Relaxed structures from a DFT study of atomic I adsorbed on Si-terminated PtSi(011) (axes b < a < c)

They can include metastable forms and reference structures, such as a clean host or a free molecule. Learned potentials proposed many of the starting structures, and made any amorphous part.

A slab (IPt48Si48), relaxed in rev-vdW-DF2 with the first 48 atoms held:
97
Lattice="13.2958 0 0 -5.9615 11.8844 0 0 0 22.5" pbc="T T F"
Si 6.135 1.099 6
Si 12.101 1.52 6
Si 1.321 4.07 6
Si 7.286 4.491 6
Si -3.494 7.041 6
Si 2.472 7.462 6
Si 4.988 10.012 6
Si -2.342 10.433 6
Pt 3.877 0.831 6.859
Pt 8.06 2.352 6.859
Pt -0.938 3.802 6.859
Pt 3.245 5.323 6.859
Pt 7.544 6.773 6.859
Pt -1.569 8.294 6.859
Pt 2.729 9.744 6.859
Pt 6.912 11.265 6.859
Pt 10.164 0.376 7.21
Pt 1.167 1.826 7.21
Pt 5.35 3.347 7.21
Pt 9.648 4.797 7.21
Pt 0.535 6.318 7.21
Pt 4.834 7.768 7.21
Pt -4.279 9.289 7.21
Pt 0.019 10.739 7.21
Si 7.906 0.108 8.069
Si 10.422 2.658 8.069
Si 3.091 3.079 8.069
Si 5.607 5.629 8.069
Si -1.723 6.051 8.069
Si 0.793 8.601 8.069
Si 6.758 9.022 8.069
Si -4.021 11.572 8.069
Si 4.608 0.151 9.099
Si 7.124 2.701 9.099
Si -0.206 3.122 9.099
Si 2.31 5.672 9.099
Si 8.275 6.093 9.099
Si -2.505 8.643 9.099
Si 3.461 9.065 9.099
Si 5.977 11.615 9.099
Pt 0.567 0.984 9.958
Pt 4.866 2.433 9.958
Pt 9.049 3.955 9.958
Pt 0.051 5.405 9.958
Pt 4.234 6.926 9.958
Pt 8.533 8.376 9.958
Pt -0.58 9.897 9.958
Pt 3.719 11.347 9.958
Pt 6.955 0.471 10.268
Pt 11.175 1.969 10.265
Pt 2.139 3.445 10.264
Pt 6.36 4.937 10.261
Pt -2.673 6.412 10.26
Pt 1.549 7.911 10.265
Pt 5.798 9.39 10.273
Pt -3.267 10.883 10.265
Si 2.846 1.303 11.121
Si 8.946 1.637 11.12
Si -1.968 4.271 11.119
Si 4.129 4.612 11.122
Si 6.506 7.239 11.097
Si -0.683 7.581 11.122
Si 1.7 10.212 11.122
Si 7.791 10.567 11.111
Si -0.426 1.233 12.285
Si 5.538 1.638 12.289
Si 8.054 4.186 12.282
Si 0.72 4.62 12.29
Si 3.243 7.161 12.293
Si 9.221 7.576 12.281
Si -1.579 10.138 12.286
Si 4.404 10.544 12.285
Pt 10.545 0.971 13.044
Pt 1.552 2.435 13.049
Pt 5.73 3.948 13.035
Pt 10.027 5.397 13.05
Pt 0.914 6.928 13.047
Pt -3.917 9.888 13.045
Pt 0.407 11.336 13.045
Pt 5.221 8.353 13.094
Pt 3.577 0.419 13.197
Pt 7.841 1.895 13.201
Pt -1.237 3.398 13.198
Pt 3.024 4.867 13.203
Pt 7.242 6.373 13.176
Pt -1.785 7.845 13.206
Pt 2.45 9.339 13.2
Pt 6.701 10.836 13.212
Si 7.483 8.676 14.096
Si 1.299 0.187 14.16
Si 3.821 2.715 14.171
Si 9.78 3.133 14.161
Si -0.997 5.688 14.168
Si 4.958 6.096 14.156
Si 0.162 9.087 14.157
Si 2.681 11.628 14.165
I 7.944 8.297 16.494
